Relaxed structures from a DFT study of Sc on Hf's site next to interstitial H in HfO2 (P21/c)

They can include metastable forms and reference structures, such as a clean host or a free molecule. Learned potentials proposed many of the starting structures, and made any amorphous part.

A periodic cell (HHf47O96Sc, charge +1, net moment 1 μB), relaxed in HSE06:
145
Lattice="-4.2489 10.3633 -5.2169 4.2489 10.3633 5.2169 11.0918 -5.1816 -5.2374" pbc="T T T"
Hf 7.73 5.41 -8.944
O 6.167 6.517 -7.956
O 6.661 3.852 -7.741
O 6.655 9.028 -7.723
O 8.473 6.065 -7.053
O 8.482 0.868 -7.043
O 3.37 6.055 -7.025
O 8.476 11.231 -7.034
Hf 5.095 4.972 -6.756
Hf 5.086 10.135 -6.733
Hf 7.324 2.386 -6.335
Hf 2.193 7.55 -6.307
Hf 7.306 7.563 -6.311
O 9.023 -1.72 -6.035
O 3.901 3.501 -5.97
O 9.038 3.461 -6.043
O -1.204 8.643 -6.028
O 3.903 8.62 -6.001
O 9.024 8.645 -6.036
O 10.855 -3.923 -5.354
O 5.741 1.262 -5.346
O 10.836 1.259 -5.342
O 0.605 6.446 -5.335
O 5.74 6.434 -5.337
O 10.851 6.436 -5.349
O 0.625 11.619 -5.348
O 5.743 11.611 -5.331
O 10.853 11.617 -5.349
O 6.239 3.922 -5.139
O 1.11 9.098 -5.101
O 6.217 9.101 -5.105
O 8.04 1.719 -4.428
O 2.943 6.818 -4.355
O 8.054 6.901 -4.428
O -2.169 12.097 -4.437
O 2.943 12.073 -4.422
O 8.051 12.082 -4.425
Hf 9.774 -2.384 -4.151
Hf 4.737 2.725 -4.17
Hf -0.452 13.19 -4.165
Hf 9.769 13.168 -4.152
Hf 9.752 2.801 -4.132
Hf -0.488 8.021 -4.138
Hf 4.665 7.977 -4.12
Hf 9.769 7.988 -4.149
Hf 4.657 13.161 -4.142
Hf 6.899 0.188 -3.699
Hf 11.974 0.22 -3.691
Hf 1.621 5.417 -3.75
Hf 6.881 5.393 -3.706
Hf 11.988 5.401 -3.702
Hf 1.762 10.584 -3.7
Hf 6.876 10.581 -3.699
Hf 11.985 10.578 -3.721
Hf 6.877 15.756 -3.701
O 8.601 -0.888 -3.411
O 3.423 4.293 -3.407
O 8.601 4.316 -3.428
O -1.644 9.518 -3.421
O 3.471 9.474 -3.414
O 8.593 9.493 -3.419
O 3.485 14.675 -3.428
O 8.586 14.659 -3.406
O 5.323 1.293 -2.736
O 10.406 1.332 -2.722
O 5.315 6.505 -2.728
O 10.42 6.517 -2.732
O 0.2 6.553 -2.714
O 0.191 11.718 -2.737
O 5.306 11.687 -2.722
O 10.428 11.7 -2.738
O 5.311 16.87 -2.723
O 5.802 3.802 -2.561
O 5.798 -1.358 -2.499
O 10.905 3.846 -2.512
O 0.691 3.871 -2.504
O 5.789 9.023 -2.502
O 10.909 9.028 -2.517
O 0.655 9.057 -2.491
O 0.67 14.219 -2.51
O 5.791 14.2 -2.501
O 7.62 0.847 -1.808
O 2.507 0.861 -1.809
O 7.609 6.034 -1.807
O 12.736 6.056 -1.83
O 2.494 11.218 -1.801
O 7.628 11.252 -1.803
O 2.497 16.414 -1.812
O 2.419 5.915 -1.691
Hf 4.205 15.323 -1.555
Hf 4.228 -0.222 -1.533
Hf -0.915 4.962 -1.511
Sc 4.41 4.971 -1.487
Hf 9.336 4.963 -1.531
Hf 4.221 10.144 -1.533
Hf 9.339 10.138 -1.544
Hf -0.911 10.178 -1.529
Hf -0.894 15.331 -1.528
H 2.17 5.107 -1.201
Hf 1.34 2.365 -1.096
Hf 6.451 2.369 -1.1
Hf 11.553 2.376 -1.094
Hf 6.446 7.553 -1.085
Hf 11.552 7.551 -1.1
Hf 1.319 12.742 -1.1
Hf 6.446 12.745 -1.086
Hf 1.321 17.921 -1.091
Hf 1.266 7.64 -1.04
O 3.03 3.52 -0.868
O 8.173 3.443 -0.822
O 13.272 3.465 -0.821
O 3.05 8.589 -0.844
O 8.166 8.641 -0.815
O 3.044 13.81 -0.821
O 4.905 6.446 -0.087
O 9.993 6.437 -0.121
O 4.891 11.628 -0.117
O 0.249 3.936 0.106
O 5.397 3.902 0.105
O 10.471 3.924 0.104
O 0.242 9.104 0.117
O 5.343 9.116 0.101
O 10.478 9.109 0.096
O 0.246 14.287 0.107
O 5.333 14.304 0.099
O 0.242 19.474 0.105
O 2.044 6.92 0.813
O 7.202 6.904 0.803
O 12.306 6.892 0.785
O 2.061 12.09 0.8
O 7.192 12.121 0.832
O 2.066 17.274 0.804
Hf 3.792 7.97 1.077
Hf 8.908 7.982 1.075
Hf 3.77 13.155 1.072
Hf 6.007 5.4 1.513
Hf 6.012 10.574 1.52
O 2.612 4.321 1.789
O 2.622 9.501 1.787
O 7.739 9.502 1.789
O 2.633 14.689 1.799
O 4.435 6.521 2.5
O 4.448 11.709 2.491
O 4.928 9.032 2.71
Hf 3.357 10.144 3.685

A periodic cell (HHf47O96Sc, charge -2), relaxed in HSE06:
145
Lattice="-4.2489 10.3633 -5.2169 4.2489 10.3633 5.2169 11.0918 -5.1816 -5.2374" pbc="T T T"
Hf 7.77 5.551 -8.885
H 7.757 7.48 -8.408
O 5.948 6.446 -7.89
O 6.628 3.829 -7.718
O 6.575 9.127 -7.693
O 8.479 0.855 -7.038
O 3.305 6.013 -6.996
O 8.493 11.242 -7.045
O 8.423 5.907 -6.918
Hf 5.074 4.957 -6.733
Hf 5.055 10.159 -6.737
Hf 7.306 7.552 -6.436
Hf 7.31 2.371 -6.33
Hf 2.172 7.555 -6.299
O 9.03 8.622 -6.077
O 9.026 -1.719 -6.012
O 3.895 3.434 -6.024
O 9.053 3.406 -6.037
O 3.885 8.646 -6.024
O -1.214 8.653 -6.01
O 5.741 1.251 -5.358
O 10.854 6.436 -5.352
O 0.69 11.617 -5.359
O 10.853 11.623 -5.354
O 10.855 -3.897 -5.311
O 10.854 1.264 -5.347
O 0.612 6.43 -5.33
O 5.729 6.439 -5.326
O 5.746 11.637 -5.345
O 6.218 3.919 -5.11
O 1.092 9.105 -5.093
O 6.206 9.113 -5.12
O -1.936 11.857 -4.602
O 8.041 1.724 -4.422
O 2.924 6.908 -4.413
O 8.042 6.916 -4.448
O 2.959 12.081 -4.427
O 8.062 12.08 -4.44
Hf 4.661 7.98 -4.153
Hf 9.75 7.974 -4.166
Hf -0.473 13.155 -4.184
Hf 9.84 -2.394 -4.121
Hf 4.647 2.801 -4.146
Hf 9.764 2.802 -4.142
Hf -0.478 8.007 -4.117
Hf 4.66 13.178 -4.144
Hf 9.787 13.202 -4.142
Hf 6.879 0.206 -3.709
Hf 11.975 0.214 -3.715
Hf 1.743 5.387 -3.694
Hf 6.878 5.418 -3.728
Hf 11.998 5.4 -3.703
Hf 1.764 10.584 -3.705
Hf 6.878 10.58 -3.726
Hf 11.985 10.571 -3.708
Hf 6.882 15.771 -3.697
O 8.571 -0.88 -3.42
O 3.477 4.312 -3.429
O 8.598 4.321 -3.436
O -1.646 9.474 -3.369
O 3.481 9.493 -3.419
O 8.596 9.494 -3.444
O 8.549 14.638 -3.404
O 3.47 14.674 -3.416
O 5.305 1.337 -2.748
O 10.422 1.362 -2.732
O 0.186 6.523 -2.718
O 5.314 6.524 -2.731
O 10.424 6.518 -2.742
O 0.2 11.692 -2.721
O 5.311 11.693 -2.744
O 10.421 11.688 -2.747
O 5.287 16.884 -2.734
O 5.774 -1.33 -2.499
O 0.659 3.862 -2.526
O 5.788 3.853 -2.51
O 10.906 3.862 -2.505
O 0.692 9.026 -2.489
O 5.79 9.03 -2.508
O 10.896 9.023 -2.509
O 0.681 14.216 -2.497
O 5.768 14.204 -2.508
O 2.533 0.886 -1.908
O 7.607 0.891 -1.83
O 2.506 6.063 -1.819
O 7.623 6.061 -1.831
O 12.738 6.061 -1.819
O 2.515 11.245 -1.818
O 7.616 11.225 -1.835
O 2.499 16.429 -1.813
Hf 4.189 -0.195 -1.538
Hf -0.875 4.937 -1.511
Hf 4.218 4.96 -1.531
Hf 9.342 4.977 -1.542
Hf -0.891 10.122 -1.51
Hf 4.223 10.143 -1.536
Hf 9.336 10.145 -1.547
Hf -0.89 15.322 -1.534
Hf 4.213 15.328 -1.528
Sc 1.378 2.365 -1.091
Hf 6.446 2.389 -1.106
Hf 11.574 2.386 -1.098
Hf 1.326 7.55 -1.088
Hf 6.436 7.555 -1.098
Hf 11.573 7.562 -1.084
Hf 1.324 12.738 -1.092
Hf 6.438 12.73 -1.106
Hf 1.318 17.934 -1.074
O 3.07 3.493 -0.804
O 8.168 3.474 -0.816
O 13.278 3.488 -0.811
O 8.154 8.643 -0.823
O 3.038 8.653 -0.801
O 3.036 13.835 -0.799
O 4.87 6.435 -0.119
O 9.987 6.442 -0.13
O 4.871 11.62 -0.135
O 5.384 3.925 0.106
O 10.473 3.936 0.101
O 0.24 3.959 0.127
O 0.247 9.108 0.124
O 5.348 9.097 0.1
O 10.458 9.105 0.099
O 0.23 14.288 0.109
O 5.355 14.281 0.097
O 0.246 19.503 0.125
O 2.074 6.897 0.799
O 7.186 6.889 0.78
O 12.297 6.903 0.798
O 2.07 12.079 0.794
O 7.19 12.066 0.761
O 2.069 17.256 0.804
Hf 3.782 7.996 1.089
Hf 8.899 7.987 1.074
Hf 3.798 13.166 1.1
Hf 6.002 5.396 1.519
Hf 6.005 10.593 1.519
O 2.605 4.291 1.798
O 2.609 9.485 1.821
O 7.716 9.465 1.789
O 2.59 14.648 1.818
O 4.436 6.517 2.489
O 4.412 11.668 2.466
O 4.923 9.025 2.723
Hf 3.394 10.186 3.719

A periodic cell (HHf47O96Sc, charge -1, net moment 1 μB), relaxed in HSE06:
145
Lattice="-4.2489 10.3633 -5.2169 4.2489 10.3633 5.2169 11.0918 -5.1816 -5.2374" pbc="T T T"
Hf 7.734 5.395 -8.939
O 6.168 6.507 -7.957
O 6.653 3.84 -7.738
O 6.642 9.024 -7.727
O 8.477 6.061 -7.054
O 8.498 0.888 -7.042
O 3.36 6.037 -7.02
O 8.476 11.234 -7.047
Hf 5.088 4.957 -6.757
Hf 5.085 10.145 -6.75
Hf 7.312 2.372 -6.316
Hf 2.195 7.554 -6.307
Hf 7.302 7.557 -6.321
O 3.914 3.44 -6.054
O 9.03 -1.718 -6.037
O 9.005 3.487 -6.022
O -1.196 8.633 -6.02
O 3.915 8.625 -6.029
O 9.024 8.643 -6.042
O 5.737 1.245 -5.353
O 5.735 6.441 -5.351
O 10.851 6.442 -5.353
O 10.857 -3.943 -5.35
O 10.672 1.311 -5.276
O 0.636 6.421 -5.344
O 0.627 11.604 -5.337
O 5.741 11.611 -5.328
O 10.859 11.616 -5.349
O 6.212 3.936 -5.138
O 1.112 9.094 -5.104
O 6.221 9.103 -5.113
O 7.997 1.76 -4.394
O 2.928 6.907 -4.387
O 8.05 6.905 -4.435
O -2.168 12.071 -4.421
O 2.941 12.071 -4.414
O 8.052 12.077 -4.428
Hf 9.768 7.987 -4.152
Hf -0.461 13.194 -4.163
Hf 9.772 13.162 -4.152
Hf 9.758 -2.377 -4.146
Hf 4.66 2.808 -4.145
Hf 9.745 2.814 -4.116
Hf -0.45 7.982 -4.125
Hf 4.66 7.981 -4.13
Hf 4.653 13.16 -4.142
Hf 1.787 5.348 -3.751
Hf 6.868 0.216 -3.704
Hf 11.965 0.218 -3.748
Hf 6.867 5.396 -3.707
Hf 11.991 5.399 -3.71
Hf 1.752 10.577 -3.694
Hf 6.87 10.572 -3.702
Hf 12.006 10.575 -3.7
Hf 6.873 15.752 -3.707
O 3.503 4.301 -3.461
O 8.586 -0.866 -3.424
O 8.597 4.35 -3.418
O -1.646 9.48 -3.413
O 3.478 9.494 -3.421
O 8.593 9.488 -3.428
O 3.484 14.673 -3.429
O 8.595 14.674 -3.434
O 5.294 1.317 -2.731
O 10.401 1.337 -2.702
O 0.239 6.51 -2.724
O 5.338 6.526 -2.74
O 10.427 6.522 -2.736
O 0.191 11.708 -2.728
O 5.305 11.691 -2.725
O 10.425 11.691 -2.742
O 5.311 16.874 -2.733
O 5.787 -1.347 -2.501
O 5.856 3.805 -2.543
O 0.723 3.854 -2.508
O 10.908 3.85 -2.505
O 0.651 9.03 -2.494
O 5.784 9.031 -2.502
O 10.907 9.03 -2.512
O 0.667 14.218 -2.503
O 5.788 14.201 -2.508
O 7.606 0.847 -1.804
O 2.503 0.857 -1.812
O 2.564 5.981 -1.776
O 7.617 6.047 -1.804
O 12.735 6.048 -1.822
O 2.49 11.223 -1.798
O 7.618 11.222 -1.821
O 2.503 16.412 -1.82
Sc 4.365 4.908 -1.557
Hf 4.222 -0.223 -1.53
Hf -0.835 4.991 -1.501
Hf 9.334 4.969 -1.532
Hf 4.202 10.126 -1.525
Hf 9.337 10.139 -1.537
Hf -0.904 10.153 -1.527
Hf -0.904 15.336 -1.532
Hf 4.215 15.324 -1.547
H 2.066 5.367 -1.181
Hf 1.353 2.375 -1.082
Hf 6.443 2.37 -1.096
Hf 11.555 2.366 -1.101
Hf 6.428 7.541 -1.09
Hf 11.57 7.563 -1.1
Hf 1.317 12.744 -1.094
Hf 6.442 12.721 -1.1
Hf 1.331 17.913 -1.09
Hf 1.238 7.554 -1.016
O 8.18 3.438 -0.822
O 3.042 3.481 -0.806
O 13.279 3.456 -0.827
O 3.04 8.597 -0.832
O 8.158 8.64 -0.814
O 3.044 13.821 -0.811
O 4.899 6.431 -0.096
O 9.994 6.436 -0.126
O 4.866 11.612 -0.12
O 0.22 3.88 0.127
O 5.405 3.887 0.115
O 10.473 3.922 0.105
O 0.228 9.12 0.119
O 5.349 9.108 0.103
O 10.472 9.103 0.101
O 0.245 14.288 0.114
O 5.357 14.274 0.09
O 0.248 19.458 0.108
O 7.201 6.892 0.797
O 12.293 6.897 0.791
O 2.026 6.958 0.84
O 2.062 12.096 0.805
O 7.183 12.071 0.787
O 2.085 17.252 0.796
Hf 3.789 7.969 1.064
Hf 8.902 7.982 1.07
Hf 3.784 13.166 1.084
Hf 5.999 5.393 1.499
Hf 6.006 10.574 1.514
O 2.606 4.323 1.792
O 2.629 9.513 1.788
O 7.725 9.484 1.797
O 2.639 14.677 1.817
O 4.436 6.514 2.495
O 4.446 11.703 2.492
O 4.926 9.021 2.714
Hf 3.363 10.143 3.688

A periodic cell (HHf47O96Sc), relaxed in HSE06:
145
Lattice="-4.2489 10.3633 -5.2169 4.2489 10.3633 5.2169 11.0918 -5.1816 -5.2374" pbc="T T T"
Hf 7.731 5.4 -8.939
O 6.166 6.52 -7.957
O 6.653 3.849 -7.738
O 6.645 9.032 -7.726
O 8.483 0.878 -7.045
O 3.356 6.045 -7.01
O 8.47 6.059 -7.049
O 8.47 11.234 -7.027
Hf 5.085 4.966 -6.753
Hf 5.073 10.143 -6.745
Hf 7.298 2.381 -6.32
Hf 2.186 7.559 -6.298
Hf 7.298 7.562 -6.313
O 9.025 -1.718 -6.04
O 3.913 3.453 -6.04
O 9.026 3.465 -6.038
O -1.199 8.637 -6.024
O 3.908 8.626 -6.021
O 9.021 8.642 -6.036
O 10.851 -3.923 -5.354
O 5.742 1.254 -5.346
O 10.832 1.263 -5.344
O 0.627 6.426 -5.338
O 5.732 6.441 -5.342
O 10.849 6.434 -5.349
O 0.62 11.618 -5.34
O 5.739 11.615 -5.337
O 10.854 11.621 -5.347
O 6.22 3.931 -5.135
O 1.105 9.105 -5.103
O 6.217 9.105 -5.114
O 8.04 1.726 -4.424
O 8.049 6.903 -4.432
O -2.174 12.079 -4.423
O 2.938 12.081 -4.417
O 8.045 12.091 -4.422
O 2.909 6.916 -4.348
Hf 9.765 -2.372 -4.151
Hf -0.466 13.2 -4.16
Hf 9.765 13.173 -4.152
Hf 4.648 2.819 -4.137
Hf 9.747 2.808 -4.139
Hf -0.46 7.987 -4.134
Hf 4.655 7.985 -4.125
Hf 9.763 7.988 -4.148
Hf 4.653 13.167 -4.143
Hf 6.866 0.215 -3.705
Hf 11.968 0.223 -3.688
Hf 1.765 5.348 -3.738
Hf 6.869 5.396 -3.707
Hf 11.99 5.401 -3.706
Hf 1.755 10.59 -3.701
Hf 6.872 10.577 -3.705
Hf 11.983 10.581 -3.715
Hf 6.872 15.761 -3.7
O 8.59 -0.87 -3.425
O 3.489 4.319 -3.433
O 8.604 4.328 -3.433
O -1.642 9.493 -3.418
O 3.48 9.507 -3.426
O 8.594 9.495 -3.428
O 3.483 14.678 -3.43
O 8.593 14.683 -3.427
O 5.297 1.325 -2.732
O 10.405 1.34 -2.725
O 0.238 6.53 -2.714
O 5.327 6.526 -2.731
O 10.423 6.521 -2.733
O 0.187 11.713 -2.728
O 5.303 11.693 -2.727
O 10.421 11.701 -2.739
O 5.308 16.879 -2.728
O 5.788 -1.342 -2.498
O 5.848 3.816 -2.54
O 10.905 3.849 -2.515
O 0.679 3.853 -2.501
O 0.658 9.049 -2.495
O 5.785 9.032 -2.504
O 10.904 9.032 -2.511
O 0.666 14.22 -2.504
O 5.787 14.206 -2.507
O 2.504 0.869 -1.815
O 7.608 0.855 -1.812
O 7.618 6.045 -1.812
O 12.734 6.053 -1.828
O 2.487 11.219 -1.797
O 7.615 11.228 -1.819
O 2.498 16.414 -1.818
O 2.422 5.891 -1.663
Sc 4.38 4.933 -1.552
Hf 4.222 -0.215 -1.532
Hf -0.904 4.969 -1.527
Hf 9.333 4.968 -1.535
Hf 4.215 10.144 -1.535
Hf 9.334 10.145 -1.534
Hf -0.914 10.169 -1.534
Hf -0.897 15.331 -1.522
Hf 4.211 15.329 -1.546
H 2.191 5.087 -1.153
Hf 1.342 2.368 -1.085
Hf 6.441 2.376 -1.097
Hf 11.549 2.381 -1.094
Hf 6.434 7.547 -1.091
Hf 1.264 7.625 -1.054
Hf 11.552 7.557 -1.099
Hf 1.317 12.743 -1.095
Hf 6.445 12.73 -1.099
Hf 1.329 17.919 -1.091
O 3.05 8.579 -0.858
O 8.177 3.445 -0.823
O 3.008 3.52 -0.793
O 13.273 3.462 -0.827
O 8.159 8.643 -0.813
O 3.044 13.818 -0.815
O 4.898 6.438 -0.099
O 9.992 6.437 -0.124
O 4.867 11.62 -0.123
O 0.244 3.943 0.11
O 5.391 3.895 0.108
O 10.473 3.928 0.103
O 0.244 9.103 0.108
O 5.338 9.111 0.098
O 10.471 9.105 0.101
O 0.24 14.288 0.111
O 5.352 14.282 0.099
O 0.242 19.472 0.105
O 2.04 6.919 0.814
O 7.197 6.898 0.796
O 12.298 6.905 0.792
O 2.059 12.095 0.803
O 7.179 12.082 0.791
O 2.076 17.262 0.8
Hf 3.792 7.96 1.069
Hf 8.9 7.986 1.075
Hf 3.779 13.161 1.076
Hf 6.001 5.395 1.501
Hf 6.006 10.576 1.51
O 2.597 4.319 1.815
O 2.622 9.499 1.779
O 7.725 9.491 1.797
O 2.62 14.682 1.801
O 4.432 6.514 2.496
O 4.442 11.698 2.487
O 4.924 9.022 2.711
Hf 3.36 10.144 3.682

A periodic cell (HHf47O96Sc, charge -1, net moment 1 μB), relaxed in HSE06:
145
Lattice="-4.2489 10.3633 -5.2169 4.2489 10.3633 5.2169 11.0918 -5.1816 -5.2374" pbc="T T T"
Hf 7.72 5.395 -8.926
H 8.228 7.656 -8.326
O 6.124 6.501 -7.945
O 6.638 3.834 -7.737
O 6.6 9.066 -7.723
O 8.474 0.854 -7.041
O 8.423 5.931 -6.965
O 3.351 6.045 -7.031
O 8.476 11.231 -7.042
Hf 5.081 4.968 -6.753
Hf 5.067 10.15 -6.755
Hf 7.316 7.558 -6.363
Hf 7.307 2.365 -6.325
Hf 2.179 7.558 -6.31
O 9.042 3.418 -6.052
O 9.033 8.634 -6.056
O 9.013 -1.727 -6.042
O 3.906 3.456 -6.036
O -1.203 8.629 -6.028
O 3.895 8.646 -6.032
O 5.733 1.253 -5.351
O 10.851 1.261 -5.355
O 10.844 6.436 -5.354
O 5.738 11.624 -5.35
O 10.847 11.619 -5.355
O 10.84 -3.936 -5.315
O 0.617 6.43 -5.337
O 5.727 6.438 -5.346
O 0.635 11.622 -5.339
O 6.219 3.924 -5.124
O 1.098 9.107 -5.108
O 6.212 9.107 -5.124
O 8.037 1.723 -4.428
O 2.924 6.904 -4.423
O 8.04 6.917 -4.435
O -2.125 12.042 -4.401
O 2.938 12.081 -4.429
O 8.043 12.085 -4.434
Hf 9.775 -2.381 -4.162
Hf 9.761 2.803 -4.154
Hf 4.649 7.983 -4.151
Hf 9.76 7.983 -4.158
Hf -0.441 13.185 -4.161
Hf 9.761 13.171 -4.155
Hf 4.649 2.808 -4.147
Hf -0.465 7.988 -4.136
Hf 4.653 13.169 -4.15
Hf 6.864 0.209 -3.71
Hf 11.973 0.218 -3.724
Hf 1.745 5.384 -3.696
Hf 6.87 5.408 -3.722
Hf 11.989 5.396 -3.713
Hf 1.756 10.578 -3.702
Hf 6.867 10.575 -3.718
Hf 11.986 10.572 -3.712
Hf 6.87 15.763 -3.708
O 8.569 -0.874 -3.432
O 3.478 4.316 -3.429
O 8.591 4.319 -3.442
O -1.64 9.486 -3.416
O 3.476 9.493 -3.421
O 8.589 9.497 -3.44
O 3.479 14.675 -3.425
O 8.581 14.671 -3.427
O 5.298 1.337 -2.737
O 10.415 1.345 -2.743
O 0.185 6.519 -2.725
O 5.309 6.524 -2.738
O 10.415 6.515 -2.743
O 0.191 11.696 -2.722
O 5.304 11.696 -2.74
O 10.415 11.692 -2.744
O 5.298 16.88 -2.735
O 5.779 -1.335 -2.51
O 5.787 3.849 -2.515
O 0.657 3.86 -2.525
O 10.897 3.85 -2.515
O 0.677 9.026 -2.502
O 5.785 9.032 -2.508
O 10.89 9.023 -2.518
O 0.677 14.212 -2.507
O 5.783 14.207 -2.512
O 2.495 0.854 -1.82
O 7.605 0.876 -1.827
O 12.722 6.049 -1.823
O 2.499 6.055 -1.815
O 7.612 6.052 -1.825
O 2.504 11.235 -1.815
O 7.612 11.23 -1.827
O 2.5 16.413 -1.814
Hf 4.19 -0.203 -1.538
Hf -0.879 4.943 -1.525
Hf 4.21 4.956 -1.531
Hf 9.33 4.968 -1.546
Hf -0.897 10.136 -1.522
Hf 4.22 10.147 -1.531
Hf 9.328 10.146 -1.545
Hf -0.893 15.333 -1.533
Hf 4.216 15.322 -1.532
Sc 1.345 2.39 -1.085
Hf 6.437 2.378 -1.104
Hf 11.56 2.382 -1.107
Hf 1.324 7.554 -1.092
Hf 6.432 7.557 -1.099
Hf 11.549 7.554 -1.103
Hf 1.324 12.737 -1.089
Hf 6.438 12.735 -1.1
Hf 1.323 17.92 -1.088
O 3.076 3.469 -0.798
O 8.162 3.458 -0.825
O 13.277 3.468 -0.823
O 3.041 8.647 -0.809
O 8.153 8.64 -0.824
O 3.041 13.824 -0.809
O 4.869 6.436 -0.122
O 9.978 6.436 -0.132
O 4.874 11.623 -0.131
O 0.219 3.945 0.126
O 5.39 3.93 0.102
O 10.467 3.927 0.095
O 0.238 9.109 0.111
O 5.348 9.107 0.107
O 10.458 9.105 0.092
O 0.237 14.288 0.106
O 5.356 14.283 0.094
O 0.249 19.465 0.118
O 2.064 6.906 0.799
O 7.181 6.901 0.787
O 12.283 6.905 0.786
O 2.061 12.083 0.796
O 7.183 12.083 0.785
O 2.066 17.258 0.8
Hf 3.782 7.995 1.084
Hf 8.897 7.99 1.072
Hf 3.795 13.163 1.095
Hf 6.01 5.401 1.514
Hf 6.001 10.596 1.537
O 2.623 4.33 1.789
O 2.605 9.489 1.806
O 7.721 9.487 1.789
O 2.594 14.658 1.805
O 4.441 6.517 2.49
O 4.405 11.673 2.467
O 4.917 9.022 2.722
Hf 3.377 10.181 3.701

A periodic cell (HHf47O96Sc, charge -2), relaxed in HSE06:
145
Lattice="-4.2489 10.3633 -5.2169 4.2489 10.3633 5.2169 11.0918 -5.1816 -5.2374" pbc="T T T"
Hf 7.754 5.392 -8.935
O 6.178 6.497 -7.964
O 6.651 3.837 -7.739
O 6.642 9.017 -7.736
O 3.384 6.055 -7.082
O 8.496 6.053 -7.057
O 8.477 11.211 -7.054
O 8.485 0.867 -7.037
Hf 5.09 4.957 -6.767
Hf 5.097 10.157 -6.773
Hf 7.313 2.371 -6.316
Hf 7.313 7.548 -6.335
Hf 2.209 7.552 -6.341
O 9.032 8.637 -6.053
O 3.916 8.657 -6.051
O 9.005 -1.717 -6.043
O 3.907 3.459 -6.047
O 8.989 3.497 -6.027
O -1.192 8.636 -6.01
O 5.733 1.247 -5.356
O 5.749 6.436 -5.37
O 10.86 6.446 -5.364
O 10.864 11.613 -5.351
O 10.858 -3.952 -5.345
O 10.643 1.325 -5.307
O 0.639 6.441 -5.341
O 0.631 11.603 -5.343
O 5.746 11.612 -5.344
O 6.209 3.932 -5.137
O 1.119 9.093 -5.111
O 6.222 9.1 -5.116
O 2.991 6.86 -4.543
O 7.999 1.765 -4.405
O 8.058 6.9 -4.445
O -2.165 12.073 -4.417
O 2.946 12.06 -4.428
O 8.058 12.07 -4.445
Hf 9.769 7.982 -4.162
Hf -0.446 13.188 -4.171
Hf 4.648 13.161 -4.151
Hf 9.774 13.158 -4.16
Hf 9.744 -2.391 -4.137
Hf 4.661 2.82 -4.135
Hf 9.766 2.817 -4.136
Hf -0.433 7.97 -4.117
Hf 4.659 7.978 -4.15
Hf 12.003 0.22 -3.831
Hf 6.868 0.228 -3.708
Hf 1.82 5.415 -3.701
Hf 6.869 5.392 -3.704
Hf 12.001 5.393 -3.726
Hf 1.76 10.566 -3.697
Hf 6.868 10.575 -3.709
Hf 12.004 10.57 -3.702
Hf 6.869 15.746 -3.725
O 8.578 -0.867 -3.436
O 3.466 4.268 -3.445
O 8.597 4.338 -3.415
O -1.629 9.47 -3.412
O 3.471 9.465 -3.409
O 8.589 9.486 -3.434
O 3.485 14.668 -3.421
O 8.594 14.662 -3.447
O 5.38 6.55 -2.764
O 10.432 6.518 -2.751
O 5.292 1.328 -2.733
O 10.419 1.336 -2.731
O 0.209 6.469 -2.707
O 0.205 11.69 -2.735
O 5.308 11.7 -2.734
O 10.423 11.69 -2.747
O 5.312 16.875 -2.742
O 5.784 -1.332 -2.517
O 0.702 3.848 -2.497
O 5.823 3.836 -2.539
O 10.918 3.85 -2.51
O 0.674 8.982 -2.492
O 5.787 9.046 -2.497
O 10.896 9.028 -2.519
O 0.669 14.212 -2.499
O 5.792 14.209 -2.512
O 2.714 6.28 -2.043
O 2.505 0.855 -1.809
O 7.613 0.876 -1.824
O 12.73 6.045 -1.817
O 7.637 6.058 -1.81
O 2.507 11.237 -1.813
O 7.622 11.238 -1.832
O 2.514 16.417 -1.82
Sc 4.217 4.987 -1.58
Hf 4.223 -0.224 -1.528
Hf -0.843 4.976 -1.49
Hf 9.339 4.963 -1.542
Hf -0.867 10.119 -1.523
Hf 4.21 10.128 -1.518
Hf 9.332 10.143 -1.542
Hf -0.904 15.336 -1.54
Hf 4.225 15.327 -1.534
Hf 1.355 2.389 -1.081
Hf 6.423 2.398 -1.106
Hf 11.569 2.351 -1.128
Hf 6.425 7.537 -1.101
Hf 11.561 7.559 -1.112
Hf 1.325 12.742 -1.096
Hf 6.439 12.736 -1.096
Hf 1.34 17.91 -1.083
Hf 1.379 7.405 -1.027
O 13.291 3.446 -0.842
O 3.057 3.452 -0.815
O 8.168 3.452 -0.82
O 8.153 8.647 -0.816
O 3.047 8.653 -0.769
O 3.041 13.836 -0.805
H 1.409 5.481 -0.519
O 9.986 6.434 -0.135
O 4.885 6.457 -0.094
O 4.869 11.621 -0.122
O 0.163 3.834 0.136
O 5.404 3.894 0.128
O 10.473 3.913 0.093
O 0.224 9.128 0.119
O 5.376 9.121 0.109
O 10.466 9.105 0.093
O 0.245 14.289 0.113
O 5.356 14.283 0.092
O 0.256 19.452 0.115
O 7.204 6.884 0.786
O 12.283 6.887 0.771
O 2.07 12.102 0.8
O 7.193 12.065 0.779
O 2.089 17.247 0.803
O 2.008 7.075 0.948
Hf 3.808 8.004 1.094
Hf 8.9 7.987 1.062
Hf 3.799 13.182 1.088
Hf 5.998 5.392 1.494
Hf 6.013 10.586 1.516
O 2.628 4.333 1.768
O 7.722 9.479 1.802
O 2.664 9.566 1.795
O 2.624 14.668 1.827
O 4.449 6.514 2.502
O 4.455 11.708 2.493
O 4.938 9.024 2.725
Hf 3.366 10.154 3.695
